Relaxed structures: Fm-3m BaSe(100) on P212121 BaSiO3(001)

7 cells of BaSe(100) on 6 of BaSiO3(001), with [013] along [210]; the film is strained by +2.5% and −2.4% in the plane and +0.2% along its normal. The learned potential PET-MAD placed the film on the substrate, for up to three pairs of terminations. DFT then relaxed up to 6 Å on each side of the interface, with the rest of the substrate held and the rest of the film rigid, and the same atoms of each slab alone.

The interface (78 Ba, 108 O, 42 Se and 36 Si atoms), relaxed in r2SCAN+rVV10:
264
Lattice="9.1388 5.5765 0 -9.1388 11.153 0 0 0 50.4" pbc="T T F"
O -1.097 2.272 7.298
O 3.473 2.272 7.298
O -5.666 7.848 7.298
O -1.096 7.848 7.298
O 3.473 7.848 7.298
O -1.096 13.425 7.298
Ba 1.258 3.793 7.589
Ba 5.828 3.793 7.589
Ba -3.311 9.37 7.589
Ba 1.258 9.37 7.589
Ba 5.828 9.37 7.589
Ba 1.258 14.946 7.589
O -1.102 5.154 8.085
O 3.467 5.154 8.085
O 8.037 5.154 8.085
O -5.672 10.731 8.085
O -1.102 10.731 8.085
O 3.467 10.731 8.085
Si -0.798 1.128 8.355
Si -5.368 6.704 8.355
Si -0.798 6.704 8.355
Si 3.771 6.704 8.355
Si -5.368 12.281 8.355
Si -0.798 12.281 8.355
O 0.84 1.173 8.736
O -3.729 6.75 8.736
O 0.84 6.75 8.736
O 5.41 6.75 8.736
O -3.729 12.326 8.736
O 0.84 12.326 8.736
O -1.443 7.092 9.864
O 3.126 7.092 9.864
O 7.696 7.092 9.864
O -6.013 12.668 9.864
O -1.443 12.668 9.864
O 3.126 12.668 9.864
Si 1.502 1.656 10.183
Si -3.067 7.233 10.183
Si 1.502 7.233 10.183
Si 6.072 7.233 10.183
Si -3.067 12.809 10.183
Si 1.502 12.809 10.183
O 1.205 3.227 10.372
O -3.364 8.803 10.372
O 1.205 8.803 10.372
O 5.775 8.803 10.372
O -3.364 14.38 10.372
O 1.205 14.38 10.372
Ba -1.025 4.535 11.039
Ba 3.545 4.535 11.039
Ba -5.594 10.111 11.039
Ba -1.025 10.111 11.039
Ba 3.545 10.111 11.039
Ba -1.025 15.688 11.039
O -3.41 6.241 11.388
O 1.159 6.241 11.388
O 5.729 6.241 11.388
O -7.98 11.817 11.388
O -3.41 11.817 11.388
O 1.159 11.817 11.388
O -1.158 3.43 13.422
O 3.412 3.43 13.422
O -5.727 9.006 13.422
O -1.158 9.006 13.422
O 3.412 9.006 13.422
O -1.158 14.583 13.422
Ba 1.054 1.756 13.745
Ba -3.515 7.333 13.745
Ba 1.054 7.333 13.745
Ba 5.623 7.333 13.745
Ba -3.515 12.909 13.745
Ba 1.054 12.909 13.745
O -1.171 6.024 14.333
O 3.398 6.024 14.333
O 7.968 6.024 14.333
O -5.74 11.601 14.333
O -1.171 11.601 14.333
O 3.398 11.601 14.333
Si -1.471 4.471 14.596
Si 3.098 4.471 14.596
Si -6.041 10.048 14.596
Si -1.471 10.048 14.596
Si 3.098 10.048 14.596
Si -1.471 15.624 14.596
O -3.093 4.358 14.965
O 1.476 4.358 14.965
O 6.045 4.358 14.965
O -7.663 9.934 14.965
O -3.093 9.934 14.965
O 1.476 9.934 14.965
O -0.809 4.007 16.054
O 3.761 4.007 16.054
O -5.378 9.584 16.054
O -0.809 9.584 16.054
O 3.761 9.584 16.054
O -0.809 15.16 16.054
Si 0.814 3.893 16.423
Si 5.383 3.893 16.423
Si -3.756 9.47 16.423
Si 0.814 9.47 16.423
Si 5.383 9.47 16.423
Si 0.814 15.046 16.423
O 1.114 2.341 16.686
O -3.456 7.917 16.686
O 1.114 7.917 16.686
O 5.683 7.917 16.686
O -3.456 13.494 16.686
O 1.114 13.494 16.686
Ba -1.231 6.609 17.274
Ba 3.339 6.609 17.274
Ba 7.908 6.609 17.274
Ba -5.8 12.185 17.274
Ba -1.231 12.185 17.274
Ba 3.339 12.185 17.274
O -3.443 4.935 17.597
O 1.127 4.935 17.597
O 5.696 4.935 17.597
O -8.012 10.512 17.597
O -3.443 10.512 17.597
O 1.127 10.512 17.597
O -1.318 7.67 19.646
O 3.617 7.653 19.591
O -5.637 13.25 19.602
O -5.548 7.679 19.719
O -1.152 13.205 19.739
O -1.385 1.861 19.815
Ba 1.281 3.816 19.917
Ba 1.276 9.262 19.858
Ba 5.811 9.312 19.949
Ba 1.358 14.915 19.887
Ba 5.864 3.843 20.013
Ba -3.329 9.367 19.989
O -1.03 5.041 20.384
O 3.407 5.07 20.441
O 3.329 10.639 20.429
O -5.73 10.711 20.632
Si -0.853 6.592 20.743
O -0.836 10.673 20.713
Si -5.338 6.536 20.83
Si 3.775 6.59 20.779
Si -5.385 12.264 20.835
O -0.776 16.161 20.827
O 0.758 6.913 20.984
Si -0.745 12.257 20.964
Si 8.267 6.599 21.08
O -3.738 6.395 21.236
O -3.767 12.3 21.215
O 5.338 6.485 21.312
O 0.761 12.8 21.446
O 0.567 1.769 21.484
O 3.016 7.183 22.126
O -6.09 12.896 22.204
O -1.443 6.865 22.269
O 3.164 12.538 22.304
O -1.52 12.531 22.418
Si 1.413 6.934 22.536
O 7.504 6.747 22.576
O 5.797 8.73 22.633
Si -3.062 6.979 22.658
O -3.372 8.565 22.669
Si -3.145 12.779 22.691
Si 1.518 1.461 22.827
Si 5.888 7.127 22.764
O -3.29 14.376 22.774
Si 1.602 12.527 22.872
O 1.247 5.444 23.071
O -7.789 11.068 23.142
O 1.019 8.262 23.326
Ba -0.939 4.135 23.419
Ba -1.089 9.825 23.362
Ba 3.484 9.762 23.39
Ba -0.685 15.154 23.369
Ba 3.587 4.325 23.492
Ba -5.497 9.89 23.518
O 1.221 11.11 23.467
O 1.526 13.794 23.848
O 1.296 2.594 23.934
O -3.314 6.004 23.897
O -3.625 11.815 23.865
O 5.17 6.451 24.015
Se -3.115 8.844 26.427
Ba -2.673 5.686 26.499
Ba 4.142 7.042 26.462
Ba -3.825 11.941 26.53
Ba 2.406 13.322 26.484
Se -1.845 2.45 26.563
Ba 1.345 2.965 26.591
Se 0.664 6.182 26.583
Se 3.327 10.189 26.644
Se -7.139 10.915 26.627
Se -0.712 12.726 26.587
Se 4.6 3.898 26.658
Ba 0.19 9.354 26.737
Ba 7.823 4.805 26.923
Ba 0.714 6.237 29.849
Se 3.998 7.072 29.85
Ba -3.245 8.699 29.822
Se 2.636 13.413 29.841
Ba -1.916 2.384 29.891
Se 1.348 3.049 29.922
Ba 4.563 3.885 29.928
Se -2.581 5.543 29.881
Se 0.061 9.453 29.894
Ba 3.347 10.251 29.916
Ba -7.082 11.033 29.898
Se -3.861 11.873 29.908
Ba -0.623 12.64 29.9
Se -1.272 15.871 29.974
Ba 1.352 3.094 33.2
Se 4.616 3.891 33.2
Ba -2.565 5.484 33.2
Se 0.699 6.281 33.2
Ba 3.963 7.077 33.2
Se 7.227 7.874 33.2
Se -3.218 8.671 33.2
Ba 0.046 9.467 33.2
Se 3.31 10.264 33.2
Se -7.134 11.061 33.2
Ba -3.87 11.857 33.2
Se -0.606 12.654 33.2
Ba 2.657 13.451 33.2
Ba -1.259 15.841 33.2
Se 1.352 3.094 36.513
Ba 4.616 3.891 36.513
Se -2.565 5.484 36.513
Ba 0.699 6.281 36.513
Se 3.963 7.077 36.513
Ba 7.227 7.874 36.513
Ba -3.218 8.671 36.513
Se 0.046 9.467 36.513
Ba 3.31 10.264 36.513
Ba -7.134 11.061 36.513
Se -3.87 11.857 36.513
Ba -0.606 12.654 36.513
Se 2.657 13.451 36.513
Se -1.259 15.841 36.513
Ba 1.356 3.097 39.831
Se 4.614 3.893 39.826
Ba -2.561 5.487 39.831
Se 0.697 6.283 39.826
Ba 3.967 7.08 39.831
Se 7.225 7.876 39.826
Se -3.219 8.673 39.826
Ba 0.05 9.47 39.831
Se 3.308 10.266 39.826
Se -7.136 11.063 39.826
Ba -3.867 11.86 39.831
Se -0.608 12.656 39.826
Ba 2.661 13.453 39.831
Ba -1.256 15.843 39.831
Se 1.351 3.095 43.083
Ba 4.615 3.89 43.059
Se -2.566 5.484 43.083
Ba 0.699 6.28 43.059
Se 3.962 7.078 43.083
Ba 7.226 7.874 43.059
Ba -3.218 8.67 43.059
Se 0.045 9.468 43.083
Ba 3.31 10.264 43.059
Ba -7.135 11.06 43.059
Se -3.871 11.858 43.083
Ba -0.607 12.654 43.059
Se 2.657 13.451 43.083
Se -1.26 15.841 43.083

The strained slab of Fm-3m BaSe(100) alone (42 Ba and 42 Se atoms), relaxed in r2SCAN+rVV10:
84
Lattice="9.1388 5.5765 0 -9.1388 11.153 0 0 0 30.24" pbc="T T F"
Ba 1.354 3.088 6.918
Se 4.617 3.886 6.894
Ba -2.563 5.478 6.918
Se 0.701 6.276 6.894
Ba 3.965 7.072 6.918
Se 7.228 7.869 6.894
Se -3.216 8.666 6.894
Ba 0.048 9.461 6.918
Se 3.312 10.259 6.894
Se -7.133 11.056 6.894
Ba -3.869 11.851 6.918
Se -0.605 12.649 6.894
Ba 2.659 13.445 6.918
Ba -1.258 15.835 6.918
Ba 4.617 3.887 10.145
Ba 0.7 6.276 10.145
Ba 7.228 7.87 10.145
Ba -3.216 8.666 10.145
Ba 3.312 10.26 10.145
Ba -7.133 11.056 10.145
Ba -0.605 12.65 10.145
Se 1.353 3.091 10.151
Se -2.564 5.481 10.151
Se 3.964 7.074 10.151
Se 0.047 9.464 10.151
Se -3.87 11.854 10.151
Se 2.658 13.447 10.151
Se -1.259 15.837 10.151
Ba 1.354 3.089 13.464
Se 4.618 3.885 13.464
Ba -2.563 5.479 13.464
Se 0.701 6.276 13.464
Ba 3.965 7.072 13.464
Se 7.229 7.869 13.464
Se -3.216 8.665 13.464
Ba 0.048 9.462 13.464
Se 3.312 10.259 13.464
Se -7.133 11.055 13.464
Ba -3.869 11.852 13.464
Se -0.605 12.649 13.464
Ba 2.659 13.445 13.464
Ba -1.258 15.835 13.464
Se 1.354 3.089 16.776
Ba 4.618 3.885 16.776
Se -2.563 5.479 16.776
Ba 0.701 6.276 16.776
Se 3.965 7.072 16.776
Ba 7.229 7.869 16.776
Ba -3.216 8.665 16.776
Se 0.048 9.462 16.776
Ba 3.312 10.259 16.776
Ba -7.133 11.055 16.776
Se -3.869 11.852 16.776
Ba -0.605 12.649 16.776
Se 2.659 13.445 16.776
Se -1.258 15.835 16.776
Ba 1.357 3.091 20.094
Se 4.616 3.888 20.089
Ba -2.559 5.481 20.094
Se 0.699 6.278 20.089
Ba 3.968 7.074 20.094
Se 7.227 7.871 20.089
Se -3.218 8.668 20.089
Ba 0.052 9.464 20.094
Se 3.31 10.261 20.089
Se -7.134 11.058 20.089
Ba -3.865 11.854 20.094
Se -0.607 12.651 20.089
Ba 2.663 13.448 20.094
Ba -1.254 15.838 20.094
Se 1.353 3.089 23.346
Ba 4.617 3.885 23.322
Se -2.564 5.479 23.346
Ba 0.7 6.275 23.322
Se 3.964 7.073 23.346
Ba 7.228 7.869 23.322
Ba -3.216 8.665 23.322
Se 0.047 9.462 23.346
Ba 3.312 10.258 23.322
Ba -7.133 11.055 23.322
Se -3.869 11.852 23.346
Ba -0.605 12.648 23.322
Se 2.658 13.446 23.346
Se -1.258 15.836 23.346
